Relaxed structures from a DFT study of NMe3 adsorbed on Si0.5Ge0.5(100)-(2×1), with one H on each dimer atom

They can include metastable forms and reference structures, such as a clean host or a free molecule. Learned potentials proposed many of the starting structures, and made any amorphous part.

A slab (C3Ge28H33NSi28), relaxed in r2SCAN+rVV10 with the first 32 atoms held:
93
Lattice="11.0667 0 0 0 11.0667 0 0 0 32" pbc="T T F"
H 3.598 0.842 5.015
H 9.121 0.841 5.006
H 4.704 1.916 5.021
H 10.257 1.954 5.036
H 0.807 3.582 5.037
H 6.372 3.599 5.017
H 1.93 4.685 5.029
H 7.483 4.721 5.046
H 9.133 6.326 5.044
H 3.584 6.371 5
H 4.724 7.489 5.036
H 10.237 7.505 5.044
H 0.831 9.102 5.049
H 6.342 9.119 5.042
H 1.928 10.234 5.017
H 7.467 10.225 5.018
Ge 2.767 0 5.959
Ge 8.3 0 5.959
Si 0 2.767 5.959
Ge 5.533 2.767 5.959
Ge 2.767 5.533 5.959
Si 8.3 5.533 5.959
Si 0 8.3 5.959
Si 5.533 8.3 5.959
Si 1.383 1.383 7.343
Ge 6.917 1.383 7.343
Si 4.15 4.15 7.343
Ge 9.683 4.15 7.343
Si 1.383 6.917 7.343
Si 6.917 6.917 7.343
Ge 4.15 9.683 7.343
Ge 9.683 9.683 7.343
Si 2.725 2.807 8.675
Si 0.052 5.512 8.702
Ge 5.533 5.533 8.72
Ge 2.754 8.277 8.741
Si 8.258 8.304 8.688
Si 5.549 11.049 8.715
Ge 11.063 0.046 8.76
Ge 8.331 2.74 8.787
Ge 4.119 1.387 9.988
Ge 9.667 6.899 9.983
Si 1.368 4.127 10.137
Si 6.932 4.162 10.06
Si 1.394 9.7 10.052
Si 9.714 1.399 10.23
Ge 4.162 6.918 10.221
Ge 6.906 9.669 10.169
Si 2.768 11.054 11.35
Ge 5.532 2.781 11.373
Si 8.284 5.542 11.351
Ge 11.051 8.325 11.361
Si 0.035 2.764 11.581
Ge 2.731 5.49 11.618
Si 5.539 8.305 11.635
Ge 8.339 11.062 11.639
Si 1.459 1.284 12.815
Si 6.99 6.833 12.829
Si 4.081 9.773 12.83
Ge 6.828 1.444 12.938
Ge 9.626 4.234 12.853
Ge 1.284 6.986 12.924
Si 9.78 9.608 12.912
Ge 4.226 4.082 12.964
Si 4.994 0.451 14.106
Ge 3.258 2.171 14.142
Si 6.065 5.09 14.124
Si 10.521 6.049 14.13
Ge 8.793 7.779 14.113
Ge 2.266 8.875 14.119
Si 0.512 10.591 14.068
Ge 7.769 3.331 14.172
H 5.342 0.016 15.491
H 5.726 5.586 15.483
H 10.86 5.655 15.529
H 8.364 8.145 15.544
H 0.171 11.005 15.462
H 2.799 2.485 15.574
H 8.209 2.969 15.598
H 2.667 8.536 15.565
H 3.397 3.853 17.265
H 4.479 1.726 17.372
N 5.467 3.569 17.384
H 4.354 5.34 17.354
H 6.24 1.632 17.523
H 6.745 5.213 17.587
H 7.531 3.632 17.716
C 4.27 4.317 17.726
C 5.354 2.191 17.828
C 6.635 4.198 17.974
H 4.105 4.361 18.818
H 5.255 2.111 18.926
H 6.565 4.253 19.075

A slab (C3Ge28H33NSi28), relaxed in r2SCAN+rVV10 with the first 32 atoms held:
93
Lattice="11.0667 0 0 0 11.0667 0 0 0 32" pbc="T T F"
H 3.598 0.842 5.015
H 9.121 0.841 5.006
H 4.704 1.916 5.021
H 10.257 1.954 5.036
H 0.807 3.582 5.037
H 6.372 3.599 5.017
H 1.93 4.685 5.029
H 7.483 4.721 5.046
H 9.133 6.326 5.044
H 3.584 6.371 5
H 4.724 7.489 5.036
H 10.237 7.505 5.044
H 0.831 9.102 5.049
H 6.342 9.119 5.042
H 1.928 10.234 5.017
H 7.467 10.225 5.018
Ge 2.767 0 5.959
Ge 8.3 0 5.959
Si 0 2.767 5.959
Ge 5.533 2.767 5.959
Ge 2.767 5.533 5.959
Si 8.3 5.533 5.959
Si 0 8.3 5.959
Si 5.533 8.3 5.959
Si 1.383 1.383 7.343
Ge 6.917 1.383 7.343
Si 4.15 4.15 7.343
Ge 9.683 4.15 7.343
Si 1.383 6.917 7.343
Si 6.917 6.917 7.343
Ge 4.15 9.683 7.343
Ge 9.683 9.683 7.343
Si 2.725 2.807 8.675
Si 0.052 5.512 8.702
Ge 5.533 5.533 8.72
Ge 2.753 8.277 8.741
Si 8.258 8.304 8.688
Si 5.549 11.049 8.715
Ge 11.063 0.046 8.76
Ge 8.331 2.74 8.787
Ge 4.119 1.387 9.987
Ge 9.667 6.899 9.983
Si 1.368 4.127 10.136
Si 6.932 4.162 10.06
Si 1.394 9.7 10.052
Si 9.713 1.398 10.229
Ge 4.162 6.918 10.221
Ge 6.906 9.669 10.169
Si 2.768 11.053 11.349
Ge 5.532 2.78 11.372
Si 8.284 5.542 11.351
Ge 11.051 8.325 11.361
Si 0.034 2.764 11.579
Ge 2.73 5.491 11.617
Si 5.539 8.305 11.637
Ge 8.338 11.062 11.639
Si 1.459 1.284 12.811
Si 6.989 6.832 12.831
Si 4.082 9.775 12.832
Ge 6.827 1.443 12.939
Ge 9.627 4.234 12.851
Ge 1.284 6.986 12.924
Si 9.78 9.607 12.912
Ge 4.225 4.082 12.963
Si 4.992 0.455 14.109
Ge 3.254 2.173 14.14
Si 6.066 5.086 14.121
Si 10.521 6.049 14.129
Ge 8.794 7.778 14.113
Ge 2.266 8.876 14.119
Si 0.511 10.591 14.067
Ge 7.771 3.329 14.169
H 5.34 0.021 15.493
H 5.735 5.57 15.488
H 10.861 5.654 15.529
H 8.365 8.144 15.544
H 0.171 11.007 15.461
H 2.784 2.49 15.566
H 8.211 2.97 15.595
H 2.667 8.537 15.565
H 3.282 3.905 17.23
H 4.361 5.306 17.303
H 4.187 1.687 17.397
N 5.32 3.448 17.381
H 5.931 1.46 17.599
H 6.737 4.979 17.567
C 4.187 4.302 17.692
H 7.376 3.338 17.755
C 5.085 2.097 17.862
C 6.529 3.988 17.977
H 4.014 4.38 18.781
H 4.951 2.063 18.959
H 6.443 4.081 19.075

A slab (C3Ge28H33NSi28), relaxed in r2SCAN+rVV10 with the first 32 atoms held:
93
Lattice="11.0667 0 0 0 11.0667 0 0 0 32" pbc="T T F"
H 3.598 0.842 5.015
H 9.121 0.841 5.006
H 4.704 1.916 5.021
H 10.257 1.954 5.036
H 0.807 3.582 5.037
H 6.372 3.599 5.017
H 1.93 4.685 5.029
H 7.483 4.721 5.046
H 9.133 6.326 5.044
H 3.584 6.371 5
H 4.724 7.489 5.036
H 10.237 7.505 5.044
H 0.831 9.102 5.049
H 6.342 9.119 5.042
H 1.928 10.234 5.017
H 7.467 10.225 5.018
Ge 2.767 0 5.959
Ge 8.3 0 5.959
Si 0 2.767 5.959
Ge 5.533 2.767 5.959
Ge 2.767 5.533 5.959
Si 8.3 5.533 5.959
Si 0 8.3 5.959
Si 5.533 8.3 5.959
Si 1.383 1.383 7.343
Ge 6.917 1.383 7.343
Si 4.15 4.15 7.343
Ge 9.683 4.15 7.343
Si 1.383 6.917 7.343
Si 6.917 6.917 7.343
Ge 4.15 9.683 7.343
Ge 9.683 9.683 7.343
Si 2.725 2.808 8.674
Si 0.05 5.513 8.703
Ge 5.531 5.534 8.72
Ge 2.753 8.278 8.742
Si 8.259 8.304 8.689
Si 5.55 11.046 8.714
Ge 11.065 0.043 8.761
Ge 8.332 2.74 8.787
Ge 4.119 1.385 9.982
Ge 9.666 6.901 9.987
Si 1.368 4.13 10.135
Si 6.932 4.164 10.056
Si 1.395 9.698 10.058
Si 9.715 1.395 10.229
Ge 4.162 6.92 10.223
Ge 6.906 9.666 10.17
Ge 5.537 2.774 11.363
Si 8.275 5.546 11.351
Ge 11.056 8.319 11.37
Si 2.769 11.059 11.351
Si 0.035 2.765 11.574
Ge 2.728 5.494 11.619
Si 5.538 8.306 11.642
Ge 8.342 11.055 11.638
Si 1.458 1.29 12.814
Ge 9.633 4.245 12.836
Si 6.994 6.841 12.845
Si 4.08 9.778 12.833
Ge 6.83 1.438 12.933
Ge 4.228 4.077 12.944
Ge 1.286 6.982 12.945
Si 9.781 9.602 12.917
Si 4.993 0.459 14.108
Ge 3.257 2.179 14.14
Si 6.069 5.077 14.109
Si 10.523 6.038 14.146
Ge 8.805 7.776 14.132
Ge 2.265 8.885 14.123
Si 0.508 10.598 14.066
Ge 7.784 3.327 14.151
H 5.341 0.043 15.499
H 5.726 5.486 15.505
H 10.854 5.556 15.512
H 8.351 8.168 15.545
H 0.166 11.032 15.452
H 2.828 2.519 15.577
H 8.196 2.99 15.595
H 2.691 8.57 15.566
H 2.065 7.297 17.329
H 1.093 5.821 17.418
N 11.064 7.603 17.404
H 1.003 9.436 17.394
H 10.307 9.549 17.514
H 9.764 5.974 17.598
H 8.993 7.565 17.698
C 1.179 6.848 17.779
C 0.115 8.983 17.838
C 9.878 6.992 17.977
H 1.324 6.817 18.874
H 0.197 9.072 18.938
H 9.925 6.945 19.08

A slab (C3Ge28H33NSi28), relaxed in r2SCAN+rVV10 with the first 32 atoms held:
93
Lattice="11.0667 0 0 0 11.0667 0 0 0 32" pbc="T T F"
H 3.598 0.842 5.015
H 9.121 0.841 5.006
H 4.704 1.916 5.021
H 10.257 1.954 5.036
H 0.807 3.582 5.037
H 6.372 3.599 5.017
H 1.93 4.685 5.029
H 7.483 4.721 5.046
H 9.133 6.326 5.044
H 3.584 6.371 5
H 4.724 7.489 5.036
H 10.237 7.505 5.044
H 0.831 9.102 5.049
H 6.342 9.119 5.042
H 1.928 10.234 5.017
H 7.467 10.225 5.018
Ge 2.767 0 5.959
Ge 8.3 0 5.959
Si 0 2.767 5.959
Ge 5.533 2.767 5.959
Ge 2.767 5.533 5.959
Si 8.3 5.533 5.959
Si 0 8.3 5.959
Si 5.533 8.3 5.959
Si 1.383 1.383 7.343
Ge 6.917 1.383 7.343
Si 4.15 4.15 7.343
Ge 9.683 4.15 7.343
Si 1.383 6.917 7.343
Si 6.917 6.917 7.343
Ge 4.15 9.683 7.343
Ge 9.683 9.683 7.343
Si 2.725 2.808 8.674
Si 0.05 5.513 8.702
Ge 5.533 5.534 8.722
Ge 2.753 8.278 8.743
Si 8.257 8.303 8.688
Si 5.549 11.046 8.714
Ge 11.065 0.045 8.761
Ge 8.332 2.74 8.787
Ge 4.116 1.383 9.983
Ge 9.665 6.9 9.984
Si 1.371 4.131 10.134
Si 6.933 4.163 10.061
Si 1.395 9.701 10.058
Si 9.715 1.398 10.229
Ge 4.162 6.919 10.223
Ge 6.902 9.662 10.169
Ge 5.533 2.773 11.363
Si 8.281 5.544 11.356
Ge 11.05 8.323 11.362
Si 2.77 11.057 11.357
Si 0.041 2.766 11.574
Ge 2.728 5.497 11.621
Si 5.533 8.306 11.648
Ge 8.338 11.053 11.629
Si 1.458 1.29 12.818
Ge 9.64 4.238 12.845
Si 6.99 6.836 12.846
Si 4.069 9.771 12.846
Ge 6.826 1.428 12.925
Ge 4.226 4.074 12.948
Ge 1.289 6.999 12.932
Si 9.777 9.608 12.908
Si 4.992 0.453 14.111
Ge 3.257 2.177 14.146
Ge 7.791 3.306 14.142
Si 6.085 5.054 14.101
Si 10.527 6.051 14.132
Ge 8.798 7.782 14.121
Ge 2.253 8.888 14.145
Si 0.502 10.598 14.062
H 5.347 0.045 15.503
H 5.775 5.432 15.508
H 10.86 5.649 15.531
H 0.15 11.018 15.452
H 2.831 2.522 15.583
H 8.193 2.972 15.589
H 8.37 8.151 15.552
H 2.618 8.566 15.607
H 3.286 6.129 15.826
H 5.001 7.828 15.87
C 3.229 6.169 16.918
C 4.935 7.852 16.962
H 2.204 5.944 17.217
H 3.89 5.38 17.32
H 5.166 8.865 17.297
H 5.704 7.167 17.362
N 3.595 7.493 17.38
C 3.434 7.619 18.814
H 2.402 7.397 19.089
H 3.663 8.64 19.122
H 4.095 6.932 19.375
